Relaxed surfaces of Ti8NiIn3B12 (P-3)

Miller indices refer to the conventional cell with roughly a = 6.1 Å, c = 16.8 Å. A slab's termination, or an adsorbate's site, needn't be the most stable one. Unless it was free, the lattice is the bulk crystal's, which may come from another functional.

A (0001) slab with H added as an adsorbate (24 B, 1 H, 6 In, 2 Ni and 16 Ti atoms), relaxed in r2SCAN with the first 40 atoms held:
49
Lattice="6.0624 0 0 -3.0312 5.2502 0 0 0 28.9146" pbc="T T F"
In 0.003 1.765 5.99
In -1.504 4.365 5.99
In 1.501 4.37 5.99
Ni 3.031 1.75 6.534
Ti 0 0 8.433
Ti 3.032 0.028 8.413
Ti 1.539 2.611 8.413
Ti 4.522 2.612 8.413
B 0 3.5 9.943
B 1.515 0.875 9.965
B 4.547 0.875 9.965
B 0 1.749 9.972
B 3.031 1.75 9.987
B 3.031 3.501 9.965
B -1.516 4.376 9.972
B 1.516 4.376 9.972
Ti 0 0 11.582
Ti -1.513 2.627 11.589
Ti 1.513 2.626 11.589
Ti 0 5.248 11.589
B 1.515 0.875 13.203
B 4.547 0.875 13.203
B 0 1.75 13.211
B 3.031 1.75 13.211
B 0 3.5 13.204
B 3.031 3.5 13.203
B -1.516 4.375 13.211
B 1.516 4.375 13.211
Ti 0 0 14.832
Ti 3.031 0.003 14.826
Ti 1.518 2.624 14.826
Ti 4.545 2.624 14.826
B 1.515 0.875 16.442
B 4.548 0.875 16.442
B 0 1.75 16.45
B 0 3.5 16.427
B 3.031 3.501 16.442
B -1.516 4.375 16.45
B 1.516 4.376 16.45
B 3.031 1.75 16.472
Ti 3.038 0 17.999
Ti -1.503 2.626 17.995
Ti 1.501 2.616 17.988
Ti 3.025 5.242 17.988
H 0.004 2.46 19.172
Ni 0.191 3.827 19.957
In 2.965 3.352 20.412
In 1.559 0.676 20.482
In 4.549 0.827 20.514

A (0001) slab with H added as an adsorbate (24 B, 1 H, 6 In, 2 Ni and 16 Ti atoms), relaxed in r2SCAN with the first 40 atoms held:
49
Lattice="6.0624 0 0 -3.0312 5.2502 0 0 0 28.9146" pbc="T T F"
In 0.003 1.765 5.99
In -1.504 4.365 5.99
In 1.501 4.37 5.99
Ni 3.031 1.75 6.534
Ti 0 0 8.433
Ti 3.032 0.028 8.413
Ti 1.539 2.611 8.413
Ti 4.522 2.612 8.413
B 0 3.5 9.943
B 1.515 0.875 9.965
B 4.547 0.875 9.965
B 0 1.749 9.972
B 3.031 1.75 9.987
B 3.031 3.501 9.965
B -1.516 4.376 9.972
B 1.516 4.376 9.972
Ti 0 0 11.582
Ti -1.513 2.627 11.589
Ti 1.513 2.626 11.589
Ti 0 5.248 11.589
B 1.515 0.875 13.203
B 4.547 0.875 13.203
B 0 1.75 13.211
B 3.031 1.75 13.211
B 0 3.5 13.204
B 3.031 3.5 13.203
B -1.516 4.375 13.211
B 1.516 4.375 13.211
Ti 0 0 14.832
Ti 3.031 0.003 14.826
Ti 1.518 2.624 14.826
Ti 4.545 2.624 14.826
B 1.515 0.875 16.442
B 4.548 0.875 16.442
B 0 1.75 16.45
B 0 3.5 16.427
B 3.031 3.501 16.442
B -1.516 4.375 16.45
B 1.516 4.376 16.45
B 3.031 1.75 16.472
Ti -1.486 2.62 17.995
Ti 1.505 2.653 17.982
Ti -0.019 5.226 17.995
Ti 3.032 5.238 17.989
Ni -0.032 3.761 19.995
In 4.416 0.758 20.444
In 1.235 1.243 20.437
In 3.253 3.511 20.408
H 0.071 4.669 21.285

A (0001) slab with H added as an adsorbate (24 B, 1 H, 6 In, 2 Ni and 16 Ti atoms), relaxed in r2SCAN with the first 40 atoms held:
49
Lattice="6.0624 0 0 -3.0312 5.2502 0 0 0 28.9146" pbc="T T F"
In 0.003 1.765 5.99
In -1.504 4.365 5.99
In 1.501 4.37 5.99
Ni 3.031 1.75 6.534
Ti 0 0 8.433
Ti 3.032 0.028 8.413
Ti 1.539 2.611 8.413
Ti 4.522 2.612 8.413
B 0 3.5 9.943
B 1.515 0.875 9.965
B 4.547 0.875 9.965
B 0 1.749 9.972
B 3.031 1.75 9.987
B 3.031 3.501 9.965
B -1.516 4.376 9.972
B 1.516 4.376 9.972
Ti 0 0 11.582
Ti -1.513 2.627 11.589
Ti 1.513 2.626 11.589
Ti 0 5.248 11.589
B 1.515 0.875 13.203
B 4.547 0.875 13.203
B 0 1.75 13.211
B 3.031 1.75 13.211
B 0 3.5 13.204
B 3.031 3.5 13.203
B -1.516 4.375 13.211
B 1.516 4.375 13.211
Ti 0 0 14.832
Ti 3.031 0.003 14.826
Ti 1.518 2.624 14.826
Ti 4.545 2.624 14.826
B 1.515 0.875 16.442
B 4.548 0.875 16.442
B 0 1.75 16.45
B 0 3.5 16.427
B 3.031 3.501 16.442
B -1.516 4.375 16.45
B 1.516 4.376 16.45
B 3.031 1.75 16.472
Ti 0.001 0.018 17.984
Ti -1.496 2.634 17.985
Ti 1.496 2.637 17.987
Ti -0.001 5.215 18.004
Ni -0.028 3.138 20.026
In 1.556 0.93 20.435
In 4.503 0.895 20.438
In 3.049 3.578 20.376
H -0.073 2.382 21.37

A (0001) slab with CO added as an adsorbate (24 B, 1 C, 6 In, 2 Ni, 1 O and 16 Ti atoms), relaxed in r2SCAN with the first 40 atoms held:
50
Lattice="6.0624 0 0 -3.0312 5.2502 0 0 0 28.9146" pbc="T T F"
In 0.003 1.765 5.99
In -1.504 4.365 5.99
In 1.501 4.37 5.99
Ni 3.031 1.75 6.534
Ti 0 0 8.433
Ti 3.032 0.028 8.413
Ti 1.539 2.611 8.413
Ti 4.522 2.612 8.413
B 0 3.5 9.943
B 1.515 0.875 9.965
B 4.547 0.875 9.965
B 0 1.749 9.972
B 3.031 1.75 9.987
B 3.031 3.501 9.965
B -1.516 4.376 9.972
B 1.516 4.376 9.972
Ti 0 0 11.582
Ti -1.513 2.627 11.589
Ti 1.513 2.626 11.589
Ti 0 5.248 11.589
B 1.515 0.875 13.203
B 4.547 0.875 13.203
B 0 1.75 13.211
B 3.031 1.75 13.211
B 0 3.5 13.204
B 3.031 3.5 13.203
B -1.516 4.375 13.211
B 1.516 4.375 13.211
Ti 0 0 14.832
Ti 3.031 0.003 14.826
Ti 1.518 2.624 14.826
Ti 4.545 2.624 14.826
B 1.515 0.875 16.442
B 4.548 0.875 16.442
B 0 1.75 16.45
B 0 3.5 16.427
B 3.031 3.501 16.442
B -1.516 4.375 16.45
B 1.516 4.376 16.45
B 3.031 1.75 16.472
Ti 0 0 17.978
Ti -1.49 2.64 17.987
Ti 1.49 2.64 17.987
Ti 0 5.221 17.987
Ni -0.003 3.507 20.262
In 1.528 0.879 20.375
In 4.538 0.882 20.376
In 3.029 3.486 20.376
C -0.003 3.505 22.044
O -0.004 3.503 23.191

A (0001) slab (24 B, 6 In, 2 Ni and 16 Ti atoms), relaxed in r2SCAN with the first 40 atoms held:
48
Lattice="6.0624 0 0 -3.0312 5.2502 0 0 0 28.9146" pbc="T T F"
In 0.003 1.765 5.99
In -1.504 4.365 5.99
In 1.501 4.37 5.99
Ni 3.031 1.75 6.534
Ti 0 0 8.433
Ti 3.032 0.028 8.413
Ti 1.539 2.611 8.413
Ti 4.522 2.612 8.413
B 0 3.5 9.943
B 1.515 0.875 9.965
B 4.547 0.875 9.965
B 0 1.749 9.972
B 3.031 1.75 9.987
B 3.031 3.501 9.965
B -1.516 4.376 9.972
B 1.516 4.376 9.972
Ti 0 0 11.582
Ti -1.513 2.627 11.589
Ti 1.513 2.626 11.589
Ti 0 5.248 11.589
B 1.515 0.875 13.203
B 4.547 0.875 13.203
B 0 1.75 13.211
B 3.031 1.75 13.211
B 0 3.5 13.204
B 3.031 3.5 13.203
B -1.516 4.375 13.211
B 1.516 4.375 13.211
Ti 0 0 14.832
Ti 3.031 0.003 14.826
Ti 1.518 2.624 14.826
Ti 4.545 2.624 14.826
B 1.515 0.875 16.442
B 4.548 0.875 16.442
B 0 1.75 16.45
B 0 3.5 16.427
B 3.031 3.501 16.442
B -1.516 4.375 16.45
B 1.516 4.376 16.45
B 3.031 1.75 16.472
Ti 0 0 17.98
Ti -1.493 2.637 17.999
Ti 1.494 2.638 17.999
Ti -0.001 5.225 17.999
Ni 0.004 3.5 19.883
In 1.526 0.888 20.423
In 4.53 0.877 20.425
In 3.038 3.484 20.424

A (0001) slab (24 B, 6 In, 2 Ni and 16 Ti atoms), relaxed in HSE06+D4 with the first 40 atoms held:
48
Lattice="6.0624 0 0 -3.0312 5.2502 0 0 0 28.9146" pbc="T T F"
In 0.003 1.765 5.99
In -1.504 4.365 5.99
In 1.501 4.37 5.99
Ni 3.031 1.75 6.534
Ti 0 0 8.433
Ti 3.032 0.028 8.413
Ti 1.539 2.611 8.413
Ti 4.522 2.612 8.413
B 0 3.5 9.943
B 1.515 0.875 9.965
B 4.547 0.875 9.965
B 0 1.749 9.972
B 3.031 1.75 9.987
B 3.031 3.501 9.965
B -1.516 4.376 9.972
B 1.516 4.376 9.972
Ti 0 0 11.582
Ti -1.513 2.627 11.589
Ti 1.513 2.626 11.589
Ti 0 5.248 11.589
B 1.515 0.875 13.203
B 4.547 0.875 13.203
B 0 1.75 13.211
B 3.031 1.75 13.211
B 0 3.5 13.204
B 3.031 3.5 13.203
B -1.516 4.375 13.211
B 1.516 4.375 13.211
Ti 0 0 14.832
Ti 3.031 0.003 14.826
Ti 1.518 2.624 14.826
Ti 4.545 2.624 14.826
B 1.515 0.875 16.442
B 4.548 0.875 16.442
B 0 1.75 16.45
B 0 3.5 16.427
B 3.031 3.501 16.442
B -1.516 4.375 16.45
B 1.516 4.376 16.45
B 3.031 1.75 16.472
Ti 0 0 17.942
Ti -1.493 2.638 17.957
Ti 1.494 2.638 17.957
Ti 0 5.225 17.957
Ni 0 3.5 19.842
In 1.531 0.884 20.331
In 4.531 0.884 20.331
In 3.031 3.482 20.331

A (0001) slab with H added as an adsorbate (24 B, 1 H, 6 In, 2 Ni and 16 Ti atoms), relaxed in HSE06+D4 with the first 40 atoms held:
49
Lattice="6.0624 0 0 -3.0312 5.2502 0 0 0 28.9146" pbc="T T F"
In 0.003 1.765 5.99
In -1.504 4.365 5.99
In 1.501 4.37 5.99
Ni 3.031 1.75 6.534
Ti 0 0 8.433
Ti 3.032 0.028 8.413
Ti 1.539 2.611 8.413
Ti 4.522 2.612 8.413
B 0 3.5 9.943
B 1.515 0.875 9.965
B 4.547 0.875 9.965
B 0 1.749 9.972
B 3.031 1.75 9.987
B 3.031 3.501 9.965
B -1.516 4.376 9.972
B 1.516 4.376 9.972
Ti 0 0 11.582
Ti -1.513 2.627 11.589
Ti 1.513 2.626 11.589
Ti 0 5.248 11.589
B 1.515 0.875 13.203
B 4.547 0.875 13.203
B 0 1.75 13.211
B 3.031 1.75 13.211
B 0 3.5 13.204
B 3.031 3.5 13.203
B -1.516 4.375 13.211
B 1.516 4.375 13.211
Ti 0 0 14.832
Ti 3.031 0.003 14.826
Ti 1.518 2.624 14.826
Ti 4.545 2.624 14.826
B 1.515 0.875 16.442
B 4.548 0.875 16.442
B 0 1.75 16.45
B 0 3.5 16.427
B 3.031 3.501 16.442
B -1.516 4.375 16.45
B 1.516 4.376 16.45
B 3.031 1.75 16.472
Ti -1.502 2.622 17.949
Ti 1.499 2.616 17.945
Ti 3.028 5.246 17.949
Ti 0.005 5.247 17.967
H 0.001 2.53 19.101
Ni 0.134 3.858 19.936
In 2.989 3.393 20.315
In 1.554 0.749 20.391
In 4.54 0.843 20.407

A (0001) slab with CO added as an adsorbate (24 B, 1 C, 6 In, 2 Ni, 1 O and 16 Ti atoms), relaxed in HSE06+D4 with the first 40 atoms held:
50
Lattice="6.0624 0 0 -3.0312 5.2502 0 0 0 28.9146" pbc="T T F"
In 0.003 1.765 5.99
In -1.504 4.365 5.99
In 1.501 4.37 5.99
Ni 3.031 1.75 6.534
Ti 0 0 8.433
Ti 3.032 0.028 8.413
Ti 1.539 2.611 8.413
Ti 4.522 2.612 8.413
B 0 3.5 9.943
B 1.515 0.875 9.965
B 4.547 0.875 9.965
B 0 1.749 9.972
B 3.031 1.75 9.987
B 3.031 3.501 9.965
B -1.516 4.376 9.972
B 1.516 4.376 9.972
Ti 0 0 11.582
Ti -1.513 2.627 11.589
Ti 1.513 2.626 11.589
Ti 0 5.248 11.589
B 1.515 0.875 13.203
B 4.547 0.875 13.203
B 0 1.75 13.211
B 3.031 1.75 13.211
B 0 3.5 13.204
B 3.031 3.5 13.203
B -1.516 4.375 13.211
B 1.516 4.375 13.211
Ti 0 0 14.832
Ti 3.031 0.003 14.826
Ti 1.518 2.624 14.826
Ti 4.545 2.624 14.826
B 1.515 0.875 16.442
B 4.548 0.875 16.442
B 0 1.75 16.45
B 0 3.5 16.427
B 3.031 3.501 16.442
B -1.516 4.375 16.45
B 1.516 4.376 16.45
B 3.031 1.75 16.472
Ti 0 0 17.932
Ti -1.493 2.638 17.943
Ti 1.494 2.638 17.943
Ti 0 5.224 17.943
In 1.522 0.88 20.294
In 4.538 0.874 20.294
Ni 0.001 3.497 20.283
In 3.035 3.49 20.293
C -0.001 3.497 22.058
O -0.004 3.499 23.196
